Relaxed structures from a DFT study of interstitial O at the metastable form of the coincidence interface of Si-terminated NiSi2(111) with N-terminated TiN(111)

They can include metastable forms and reference structures, such as a clean host or a free molecule. Learned potentials proposed many of the starting structures, and made any amorphous part.

A periodic cell (N48Ni36OSi72Ti36), relaxed in r2SCAN with the first 45 atoms held:
193
Lattice="9.52 3.2978 0 -7.616 6.5957 0 -0.0978 -0.2688 24.8727" pbc="T T T"
Ti 0.23 1.734 19.207
Ti 2.212 3.739 19.192
Ti -0.53 4.455 19.18
Ti 3.134 1.023 19.334
Ti -2.58 2.3 19.33
Ti -3.425 4.989 19.309
Ti -6.394 5.539 19.324
Ti 4.136 5.991 19.331
Ti 1.374 6.605 19.339
Ti 7.956 2.834 19.395
Ti 5.018 3.283 19.395
Ti -1.523 7.114 19.366
N 4.733 1.567 20.428
N 1.815 2.122 20.371
N -0.968 2.896 20.363
N 6.617 3.94 20.432
N 1.079 4.915 20.362
N 0.097 7.712 20.428
N 0.018 0.171 20.532
N 3.673 4.339 20.528
N -1.768 5.422 20.497
N -3.869 3.402 20.581
N -4.79 5.954 20.581
N 2.978 7.175 20.591
Si -5.063 4.414 21.464
Si 0.92 1.249 21.676
Si -1.271 4.122 21.666
Si 2.285 4.577 21.665
Si 6.45 4.294 22.107
Si 0.495 7.688 22.103
Si -3.096 7.839 22.106
Ni -3.22 3.271 22.644
Ni -4.995 6.576 22.648
Ni 2.54 6.683 22.647
Ni 0.652 3.313 22.863
Ni 8.339 3.252 22.881
Ni 4.474 3.402 22.885
Ni -1.339 6.583 22.905
Si -1.232 2.18 23.397
Si 2.574 2.246 23.407
Si 0.606 5.511 23.41
Si 6.363 2.216 23.459
Si -3.17 5.428 23.485
Si 4.391 5.565 23.486
Si 2.633 8.836 23.491
Si -3.096 3.588 0.071
Si -4.93 6.869 0.07
Si 2.658 6.938 0.073
Si 0.755 3.607 0.193
Si 8.427 3.608 0.207
Si 4.529 3.652 0.211
Si -1.177 6.858 0.225
Ni -1.192 2.522 0.91
Ni 2.669 2.454 0.91
Ni 6.468 2.516 0.91
Ni 0.782 5.836 0.926
Ni -3.078 5.761 0.974
Ni 4.529 5.849 0.969
Ni 2.707 9.103 0.975
Si 0.741 1.42 1.665
Si -1.137 4.708 1.673
Si 2.649 4.681 1.66
Si 6.442 4.725 1.673
Si -3.047 7.985 1.677
Si 0.772 8.022 1.682
Si -4.957 4.708 1.754
Si -1.167 2.529 3.23
Si 2.666 2.493 3.226
Si 6.472 2.537 3.239
Si 0.761 5.831 3.242
Si -3.065 5.809 3.269
Si 4.544 5.84 3.265
Si 2.682 9.114 3.272
Ni 0.736 1.434 3.979
Ni -1.139 4.73 3.993
Ni 2.646 4.677 3.968
Ni 6.448 4.741 3.99
Ni -3.031 8.019 3.998
Ni 0.761 8.038 4.003
Ni -4.95 4.727 4.09
Si -3.034 3.628 4.812
Si 0.743 3.616 4.794
Si 4.564 3.626 4.774
Si 8.352 3.648 4.771
Si -1.134 6.926 4.776
Si 2.65 6.882 4.757
Si -4.96 6.953 4.771
Si 0.735 1.453 6.336
Si -1.143 4.744 6.344
Si 2.64 4.677 6.319
Si 6.451 4.765 6.337
Si 0.754 8.037 6.336
Si -3.026 8.055 6.338
Si -4.948 4.735 6.393
Ni 2.649 6.842 7.017
Ni -4.945 6.999 7.049
Ni 0.715 3.622 7.095
Ni 4.572 3.645 7.062
Ni -3.028 3.654 7.127
Ni 8.331 3.674 7.053
Ni -1.119 6.936 7.065
Si 2.661 9.097 7.671
Si -3.052 5.893 7.842
Si 6.46 2.548 7.91
Si 2.662 2.61 7.947
Si 4.574 5.813 7.91
Si 0.733 5.798 7.958
Si -1.149 2.534 8.053
Si 2.628 6.758 9.392
Si -1.196 6.961 9.44
Si 0.652 3.671 9.543
Si 4.638 3.682 9.544
Si 8.296 3.714 9.486
Si -3.005 3.804 9.5
Si -5.018 7.173 9.493
Ni 2.661 9.035 9.784
Ni -3.142 6.061 10.066
Ni 0.663 1.484 10.183
Ni 6.483 2.493 10.156
Ni 2.708 2.825 10.218
Ni 0.564 5.818 10.227
Ni 4.69 5.859 10.175
Ni -1.367 2.669 10.404
Si -4.938 4.829 10.559
Si 4.561 1.603 11.205
Si 6.533 4.435 11.341
Si -1.451 5.027 11.275
O 1.745 8.436 11.347
Si 0.239 7.773 11.433
Si 2.234 3.862 12.202
Si 0.278 1.697 12.272
Si -6.386 5.473 12.306
Si 4.217 6.097 12.294
N 4.698 1.644 12.994
N -1.827 5.377 12.998
N 1.808 2.308 13.115
N 6.639 3.938 13.077
N 3.695 4.523 13.072
N 0.175 0.111 13.157
N -0.858 2.644 13.226
N 1.08 4.869 13.164
N 3.009 7.179 13.162
N 0.033 7.694 13.152
N -3.92 3.25 13.258
N -4.903 6.018 13.254
Ti -3.195 6.558 14.085
Ti 6.312 2.175 14.198
Ti -2.237 3.778 14.17
Ti -0.292 6.004 14.174
Ti -1.348 1.057 14.341
Ti 3.535 2.715 14.332
Ti 0.607 3.339 14.432
Ti 5.4 4.888 14.381
Ti 2.506 5.552 14.449
Ti 1.538 8.261 14.419
Ti 1.652 0.611 14.486
Ti -5.025 4.43 14.506
N -0.655 4.422 15.526
N -3.429 4.952 15.54
N -1.577 7.134 15.459
N 3.253 1.089 15.56
N 0.305 1.652 15.615
N -2.554 2.188 15.563
N 7.903 2.745 15.572
N 5.081 3.26 15.56
N 2.25 3.85 15.592
N -6.355 5.522 15.641
N 4.122 6.04 15.645
N 1.247 6.63 15.58
Ti -1.909 5.505 16.734
Ti 0.008 0.009 16.847
Ti 4.77 1.633 16.799
Ti 1.934 2.205 16.821
Ti -0.962 2.751 16.792
Ti -3.814 3.284 16.837
Ti 6.647 3.83 16.831
Ti 3.829 4.402 16.838
Ti 0.962 4.988 16.794
Ti -4.716 6.054 16.83
Ti 0.029 7.715 16.816
Ti 2.865 7.18 16.869
N 1.582 0.55 18.043
N 0.635 3.312 17.968
N -2.22 3.888 18.017
N 2.566 5.5 18.041
N -0.284 6.098 18.037
N -1.326 1.118 18.056
N 6.352 2.2 18.117
N 3.532 2.697 18.056
N -5.061 4.411 18.084
N 5.393 4.931 18.09
N -3.129 6.599 18.068
N 1.576 8.276 18.094

A periodic cell (N48Ni36OSi72Ti36), relaxed in r2SCAN with the first 45 atoms held:
193
Lattice="9.52 3.2978 0 -7.616 6.5957 0 -0.0978 -0.2688 24.8727" pbc="T T T"
Ti 0.23 1.734 19.207
Ti 2.212 3.739 19.192
Ti -0.53 4.455 19.18
Ti 3.134 1.023 19.334
Ti -2.58 2.3 19.33
Ti -3.425 4.989 19.309
Ti -6.394 5.539 19.324
Ti 4.136 5.991 19.331
Ti 1.374 6.605 19.339
Ti 7.956 2.834 19.395
Ti 5.018 3.283 19.395
Ti -1.523 7.114 19.366
N 4.733 1.567 20.428
N 1.815 2.122 20.371
N -0.968 2.896 20.363
N 6.617 3.94 20.432
N 1.079 4.915 20.362
N 0.097 7.712 20.428
N 0.018 0.171 20.532
N 3.673 4.339 20.528
N -1.768 5.422 20.497
N -3.869 3.402 20.581
N -4.79 5.954 20.581
N 2.978 7.175 20.591
Si -5.063 4.414 21.464
Si 0.92 1.249 21.676
Si -1.271 4.122 21.666
Si 2.285 4.577 21.665
Si 6.45 4.294 22.107
Si 0.495 7.688 22.103
Si -3.096 7.839 22.106
Ni -3.22 3.271 22.644
Ni -4.995 6.576 22.648
Ni 2.54 6.683 22.647
Ni 0.652 3.313 22.863
Ni 8.339 3.252 22.881
Ni 4.474 3.402 22.885
Ni -1.339 6.583 22.905
Si -1.232 2.18 23.397
Si 2.574 2.246 23.407
Si 0.606 5.511 23.41
Si 6.363 2.216 23.459
Si -3.17 5.428 23.485
Si 4.391 5.565 23.486
Si 2.633 8.836 23.491
Si -3.122 3.557 0.074
Si -4.955 6.843 0.074
Si 2.638 6.902 0.073
Si 0.719 3.566 0.2
Si 4.503 3.612 0.213
Si 8.396 3.566 0.211
Si -1.202 6.817 0.23
Ni 2.639 2.423 0.919
Ni -1.235 2.47 0.927
Ni 6.438 2.47 0.921
Ni 0.764 5.794 0.936
Ni -3.115 5.725 0.975
Ni 4.505 5.801 0.977
Ni 2.677 9.06 0.973
Si 0.709 1.375 1.667
Si 2.626 4.64 1.691
Si -1.173 4.665 1.663
Si 6.4 4.668 1.714
Si -3.083 7.942 1.694
Si 0.741 7.977 1.698
Si -4.994 4.656 1.758
Si -1.241 2.446 3.25
Si 2.613 2.432 3.239
Si 6.413 2.453 3.259
Si -3.131 5.736 3.273
Si 0.715 5.758 3.254
Si 4.494 5.759 3.28
Si 2.623 9.041 3.271
Ni 0.68 1.363 3.976
Ni 2.605 4.611 4.023
Ni -1.204 4.658 3.969
Ni -3.1 7.938 4.024
Ni 0.71 7.96 4.032
Ni -5.02 4.64 4.094
Ni 6.374 4.635 4.066
Si -3.1 3.548 4.807
Si 0.674 3.544 4.776
Si 8.309 3.565 4.805
Si -1.199 6.844 4.783
Si 2.593 6.808 4.817
Si -5.033 6.86 4.775
Si 4.484 3.514 4.876
Si 0.662 1.355 6.32
Si -1.244 4.648 6.308
Si -5.049 4.606 6.396
Si 2.564 4.583 6.376
Si 6.352 4.617 6.407
Si -3.126 7.918 6.369
Si 0.695 7.935 6.364
Ni -5.068 6.831 7.048
Ni -3.116 3.547 7.112
Ni 0.598 3.542 7.059
Ni 8.289 3.566 7.108
Ni -1.202 6.826 7.077
Ni 2.564 6.764 7.12
Ni 4.427 3.461 7.245
Si 6.437 2.408 7.925
Si 4.505 5.717 7.895
Si -3.118 5.769 7.854
Si 2.563 8.972 7.862
Si -1.24 2.439 7.992
Si 0.647 5.709 7.956
Si 2.407 2.437 8.062
Si 0.586 3.572 9.442
Si -5.059 6.786 9.367
Si -2.95 3.649 9.516
Si 8.481 3.627 9.528
Si 2.588 6.593 9.522
Si -1.125 6.843 9.487
Si 4.877 3.584 9.592
Ni 0.941 1.456 10.135
Ni -3.114 5.966 10.107
Ni 2.58 8.812 10.135
Ni 6.699 2.381 10.154
Ni 2.623 4.251 10.184
Ni 4.714 5.738 10.153
Ni 0.609 5.664 10.278
Ni -1.231 2.519 10.368
O 3.866 2.649 10.609
Si -4.878 4.641 10.583
Si 6.639 4.364 11.318
Si -1.44 4.948 11.321
Si 0.57 7.731 11.317
Si -2.79 8.01 11.284
Si 0.257 1.73 12.22
Si 2.113 4.059 12.264
Si -6.274 5.556 12.295
Si 4.228 6.105 12.29
N 4.768 1.612 13.015
N 1.803 2.409 12.96
N -1.809 5.383 13.015
N 0.154 7.72 13.049
N 0.171 0.114 13.073
N 6.654 3.934 13.061
N 3.674 4.554 13.072
N 3.005 7.224 13.093
N -0.851 2.661 13.227
N -4.864 6.051 13.228
N -3.911 3.254 13.253
N 1.035 4.95 13.271
Ti -3.178 6.56 14.147
Ti 6.366 2.182 14.174
Ti -2.235 3.798 14.189
Ti -0.288 6.061 14.183
Ti -1.334 1.075 14.337
Ti 3.555 2.725 14.269
Ti 0.606 3.349 14.44
Ti 5.424 4.88 14.368
Ti 1.557 8.278 14.373
Ti 1.645 0.614 14.474
Ti -5.016 4.432 14.491
Ti 2.526 5.587 14.493
N 3.249 1.107 15.54
N 5.088 3.262 15.539
N -0.644 4.434 15.535
N -3.426 4.958 15.543
N -1.563 7.152 15.464
N 0.314 1.662 15.597
N -2.547 2.191 15.558
N 7.92 2.754 15.558
N 2.264 3.857 15.58
N -6.34 5.542 15.625
N 4.138 6.052 15.644
N 1.257 6.656 15.587
Ti -1.898 5.511 16.742
Ti 0.014 0.021 16.831
Ti 4.776 1.644 16.777
Ti 1.944 2.213 16.807
Ti -0.953 2.743 16.787
Ti -3.81 3.297 16.826
Ti 6.65 3.837 16.826
Ti 3.831 4.412 16.83
Ti 0.967 4.996 16.801
Ti -4.704 6.061 16.817
Ti 0.038 7.725 16.817
Ti 2.874 7.207 16.869
N 1.588 0.554 18.035
N 3.535 2.705 18.048
N 0.641 3.314 17.964
N -2.212 3.889 18.015
N 2.573 5.511 18.038
N -0.282 6.106 18.038
N -1.325 1.119 18.055
N 6.353 2.205 18.112
N -5.054 4.421 18.083
N 5.397 4.934 18.085
N -3.127 6.605 18.064
N 1.579 8.284 18.093

A slab (N48Ni36OSi72Ti36), relaxed in r2SCAN with the first 45 atoms held:
193
Lattice="9.52 3.2978 0 -7.616 6.5957 0 0 0 37.06" pbc="T T F"
Ti 0.23 1.734 12.432
Ti 2.212 3.739 12.417
Ti -0.53 4.455 12.404
Ti -3.425 4.989 12.533
Ti -6.394 5.539 12.548
Ti -2.58 2.3 12.554
Ti 7.956 2.834 12.62
Ti 5.018 3.283 12.619
Ti 4.136 5.991 12.556
Ti 1.374 6.605 12.563
Ti -1.523 7.114 12.591
Ti -4.482 7.619 12.559
N 1.815 2.122 13.595
N -0.968 2.896 13.588
N 1.079 4.915 13.586
N 6.617 3.94 13.657
N -1.768 5.422 13.721
N 0.097 7.712 13.653
N -2.883 8.163 13.653
N 0.018 0.171 13.757
N -3.869 3.402 13.806
N 3.673 4.339 13.753
N -4.79 5.954 13.805
N 2.978 7.175 13.816
Si -5.063 4.414 14.689
Si 0.92 1.249 14.901
Si -1.271 4.122 14.89
Si 2.285 4.577 14.89
Si 6.45 4.294 15.331
Si 0.495 7.688 15.328
Si -3.096 7.839 15.33
Ni -3.22 3.271 15.869
Ni -4.995 6.576 15.873
Ni 2.54 6.683 15.871
Ni 0.652 3.313 16.087
Ni 8.339 3.252 16.106
Ni 4.474 3.402 16.109
Ni -1.339 6.583 16.13
Si -1.232 2.18 16.622
Si 2.574 2.246 16.631
Si 0.606 5.511 16.635
Si 6.363 2.216 16.683
Si -3.17 5.428 16.709
Si 4.391 5.565 16.71
Si 2.633 8.836 16.715
N 0.004 0.007 6.516
N 4.776 1.659 6.526
N 1.918 2.204 6.501
N -0.951 2.757 6.5
N -3.806 3.308 6.519
N 6.666 3.854 6.528
N 3.822 4.407 6.516
N 0.964 4.966 6.5
N -1.897 5.514 6.512
N -4.75 6.053 6.518
N 2.866 7.162 6.52
N 0.007 7.715 6.527
Ti 1.592 0.561 7.322
Ti -1.262 1.108 7.331
Ti 3.501 2.761 7.33
Ti 0.643 3.31 7.298
Ti -2.212 3.861 7.318
Ti -5.069 4.409 7.335
Ti 5.408 4.957 7.342
Ti 2.549 5.506 7.322
Ti -0.311 6.06 7.326
Ti -3.167 6.612 7.337
Ti 1.592 8.252 7.343
Ti 6.355 2.21 7.362
N 0.315 1.654 8.839
N 2.24 3.852 8.838
N -0.624 4.42 8.835
N -2.549 2.211 8.867
N 7.933 2.769 8.886
N 5.084 3.298 8.885
N -3.481 4.96 8.879
N -6.343 5.509 8.883
N 4.133 6.053 8.883
N 1.288 6.622 8.866
N -1.567 7.162 8.881
N -4.426 7.69 8.865
Ti 0.003 0.01 10.014
Ti 1.914 2.192 9.978
Ti -0.959 2.765 9.973
Ti -3.813 3.312 10.035
Ti 3.82 4.407 10.013
Ti 0.976 4.97 9.973
Ti -1.896 5.514 9.998
Ti -4.752 6.046 10.036
Ti 2.873 7.166 10.043
Ti 6.653 3.863 10.066
Ti 0.024 7.722 10.062
Ti -2.845 8.24 10.06
N 1.581 0.55 11.249
N 0.642 3.308 11.178
N -2.216 3.877 11.239
N 2.562 5.499 11.249
N 6.355 2.213 11.346
N 3.509 2.708 11.268
N -5.07 4.408 11.297
N 8.212 4.426 11.269
N 5.385 4.945 11.3
N -0.27 6.092 11.259
N -3.146 6.6 11.29
N 1.592 8.277 11.301
Si -3.192 3.298 18.178
Si -5.03 6.579 18.182
Si 2.564 6.649 18.178
Si 0.66 3.309 18.301
Si 8.323 3.317 18.314
Si 4.43 3.362 18.317
Si -1.276 6.561 18.331
Ni -1.285 2.228 19.026
Ni 2.574 2.166 19.034
Ni 6.362 2.217 19.014
Ni 0.688 5.537 19.025
Ni -3.18 5.464 19.081
Ni 4.434 5.556 19.081
Ni 2.597 8.809 19.084
Si 0.647 1.122 19.79
Si -1.236 4.417 19.789
Si 2.554 4.396 19.787
Si 6.346 4.424 19.789
Si -3.147 7.681 19.808
Si 0.665 7.72 19.798
Si -5.065 4.417 19.87
Si -1.256 2.218 21.357
Si 2.576 2.184 21.364
Si 6.362 2.218 21.358
Si -3.173 5.49 21.39
Si 0.668 5.521 21.352
Si 4.453 5.537 21.387
Si 2.565 8.803 21.39
Ni 0.652 1.114 22.12
Ni -1.232 4.428 22.114
Ni 2.561 4.388 22.112
Ni 6.361 4.423 22.112
Ni -3.135 7.684 22.146
Ni 0.637 7.713 22.128
Ni -5.075 4.422 22.214
Si -3.143 3.326 22.908
Si 0.648 3.304 22.896
Si 4.476 3.297 22.897
Si 8.267 3.316 22.906
Si 2.533 6.598 22.912
Si -5.06 6.627 22.959
Si -1.237 6.605 22.966
Si 0.647 1.094 24.5
Si -5.099 4.446 24.537
Si -1.249 4.413 24.472
Si 2.559 4.385 24.455
Si 6.386 4.415 24.462
Si -3.124 7.696 24.506
Si 0.638 7.723 24.491
Ni -3.147 3.345 25.19
Ni 0.642 3.299 25.182
Ni 4.492 3.294 25.182
Ni 8.265 3.312 25.182
Ni 2.513 6.585 25.198
Ni -5.051 6.638 25.277
Ni -1.24 6.596 25.3
Si 4.458 5.512 25.886
Si 2.588 2.234 26.049
Si -1.295 2.154 26.086
Si 6.436 2.239 26.118
Si -3.175 5.531 26.079
Si 0.649 5.472 26.063
Si 2.515 8.831 26.107
Si 0.581 3.191 27.452
Si 4.581 3.334 27.547
Si -3.184 3.384 27.552
Si 2.485 6.59 27.574
Si -1.238 6.613 27.676
Si -5.141 6.707 27.747
Ni 4.447 5.569 28.064
Ni 2.718 2.398 28.319
Ni -1.429 2.294 28.379
Ni 0.646 5.336 28.37
Ni -3.205 5.571 28.372
Ni 2.565 8.687 28.39
Ni -1.168 8.822 28.439
Ni 0.691 1.242 28.627
Si -1.362 4.444 29.101
Si -3.125 7.775 29.055
Si 2.732 4.546 29.244
Si 6.174 4.509 29.171
Si 0.631 7.487 29.165
Si 4.459 7.643 29.209
Si 8.397 3.432 29.3
Si 0.79 3.149 29.906
Si 4.491 5.578 30.545
O 8.682 3.214 30.943
Si 1.994 8.389 30.941

A slab (N48Ni36OSi72Ti36), relaxed in r2SCAN with the first 45 atoms held:
193
Lattice="9.52 3.2978 0 -7.616 6.5957 0 0 0 37.06" pbc="T T F"
Ti 0.23 1.734 12.432
Ti 2.212 3.739 12.417
Ti -0.53 4.455 12.404
Ti -3.425 4.989 12.533
Ti -6.394 5.539 12.548
Ti -2.58 2.3 12.554
Ti 7.956 2.834 12.62
Ti 5.018 3.283 12.619
Ti 4.136 5.991 12.556
Ti 1.374 6.605 12.563
Ti -1.523 7.114 12.591
Ti -4.482 7.619 12.559
N 1.815 2.122 13.595
N -0.968 2.896 13.588
N 1.079 4.915 13.586
N 6.617 3.94 13.657
N -1.768 5.422 13.721
N 0.097 7.712 13.653
N -2.883 8.163 13.653
N 0.018 0.171 13.757
N -3.869 3.402 13.806
N 3.673 4.339 13.753
N -4.79 5.954 13.805
N 2.978 7.175 13.816
Si -5.063 4.414 14.689
Si 0.92 1.249 14.901
Si -1.271 4.122 14.89
Si 2.285 4.577 14.89
Si 6.45 4.294 15.331
Si 0.495 7.688 15.328
Si -3.096 7.839 15.33
Ni -3.22 3.271 15.869
Ni -4.995 6.576 15.873
Ni 2.54 6.683 15.871
Ni 0.652 3.313 16.087
Ni 8.339 3.252 16.106
Ni 4.474 3.402 16.109
Ni -1.339 6.583 16.13
Si -1.232 2.18 16.622
Si 2.574 2.246 16.631
Si 0.606 5.511 16.635
Si 6.363 2.216 16.683
Si -3.17 5.428 16.709
Si 4.391 5.565 16.71
Si 2.633 8.836 16.715
N 0.004 0.007 6.516
N 4.776 1.659 6.526
N 1.918 2.204 6.501
N -0.951 2.757 6.5
N -3.806 3.308 6.519
N 6.666 3.854 6.528
N 3.822 4.407 6.516
N 0.964 4.966 6.5
N -1.897 5.514 6.512
N -4.75 6.053 6.518
N 2.866 7.162 6.52
N 0.007 7.715 6.527
Ti 1.592 0.561 7.322
Ti -1.262 1.108 7.331
Ti 3.501 2.761 7.33
Ti 0.643 3.31 7.298
Ti -2.212 3.861 7.318
Ti -5.069 4.409 7.335
Ti 5.408 4.957 7.342
Ti 2.549 5.506 7.322
Ti -0.311 6.06 7.326
Ti -3.167 6.612 7.337
Ti 1.592 8.252 7.342
Ti 6.355 2.21 7.362
N 0.315 1.654 8.839
N 2.24 3.852 8.838
N -0.624 4.42 8.835
N -2.549 2.211 8.867
N 7.933 2.769 8.886
N 5.084 3.298 8.885
N -3.481 4.961 8.879
N -6.343 5.509 8.883
N 4.133 6.053 8.883
N 1.289 6.622 8.866
N -1.567 7.162 8.881
N -4.426 7.69 8.865
Ti 0.003 0.01 10.014
Ti 1.914 2.192 9.978
Ti -0.959 2.765 9.973
Ti -3.813 3.312 10.035
Ti 3.82 4.407 10.013
Ti 0.976 4.97 9.973
Ti -1.896 5.514 9.998
Ti -4.752 6.046 10.036
Ti 2.873 7.166 10.043
Ti 6.653 3.863 10.066
Ti 0.024 7.722 10.061
Ti -2.845 8.24 10.06
N 1.581 0.55 11.249
N 0.642 3.308 11.178
N -2.216 3.877 11.239
N 2.562 5.499 11.249
N 6.355 2.213 11.345
N 3.509 2.708 11.268
N -5.07 4.408 11.297
N 8.212 4.427 11.269
N 5.385 4.946 11.3
N -0.27 6.092 11.258
N -3.146 6.6 11.29
N 1.592 8.277 11.301
Si -3.19 3.299 18.177
Si -5.031 6.577 18.179
Si 2.565 6.65 18.179
Si 0.657 3.313 18.301
Si 8.325 3.32 18.314
Si 4.428 3.36 18.316
Si -1.275 6.566 18.33
Ni -1.287 2.229 19.037
Ni 2.567 2.159 19.029
Ni 6.362 2.224 19.014
Ni 0.686 5.546 19.031
Ni -3.178 5.467 19.077
Ni 4.437 5.556 19.081
Ni 2.597 8.808 19.088
Si 0.644 1.12 19.8
Si -1.238 4.419 19.791
Si 2.552 4.392 19.773
Si 6.345 4.426 19.803
Si -3.147 7.685 19.802
Si 0.66 7.728 19.806
Si -5.06 4.418 19.866
Si -1.257 2.219 21.367
Si 2.571 2.179 21.356
Si 6.363 2.227 21.357
Si -3.164 5.497 21.382
Si 0.67 5.531 21.354
Si 4.458 5.536 21.386
Si 2.569 8.804 21.395
Ni 0.649 1.108 22.145
Ni -1.228 4.432 22.12
Ni 2.562 4.378 22.086
Ni 6.357 4.426 22.143
Ni -3.13 7.693 22.135
Ni 0.633 7.729 22.149
Ni -5.061 4.425 22.21
Si -3.135 3.334 22.922
Si 0.653 3.31 22.892
Si 4.464 3.297 22.906
Si 8.257 3.326 22.936
Si 2.539 6.587 22.869
Si -5.045 6.632 22.954
Si -1.247 6.61 22.964
Si 2.554 4.377 24.427
Si 0.658 1.102 24.5
Si -5.065 4.44 24.517
Si -1.243 4.433 24.473
Si 6.371 4.433 24.486
Si -3.128 7.709 24.49
Si 0.627 7.729 24.492
Ni 2.514 6.56 25.137
Ni 0.651 3.298 25.188
Ni 4.47 3.308 25.211
Ni -3.132 3.361 25.224
Ni 8.254 3.337 25.269
Ni -1.247 6.607 25.31
Ni -5.021 6.651 25.287
Si 4.455 5.532 25.915
Si 2.562 8.78 25.915
Si -1.273 2.228 26.07
Si 2.577 2.246 26.088
Si 6.377 2.229 26.092
Si 0.644 5.488 26.078
Si -3.165 5.547 26.177
Si 0.623 3.263 27.474
Si 2.483 6.542 27.513
Si -3.165 3.408 27.596
Si 4.495 3.373 27.588
Si -1.261 6.63 27.698
Si 8.336 3.384 27.777
Si -5.115 6.739 27.77
Ni 4.45 5.59 28.105
Ni 2.585 8.656 28.09
Ni 6.395 2.263 28.369
Ni -1.355 2.352 28.351
Ni 2.609 2.419 28.378
Ni 0.627 5.461 28.4
Ni -3.249 5.591 28.497
Ni 0.644 1.048 28.888
Si -3.149 7.859 29.092
Si 6.281 4.529 29.159
Si 0.691 7.725 29.187
Si 4.381 7.687 29.248
Si -1.214 4.416 29.299
Si 2.683 4.607 29.284
Si 0.797 3.045 29.967
O -2.308 5.101 30.23
Si 2.421 9.087 30.332
Si 4.514 5.591 30.545
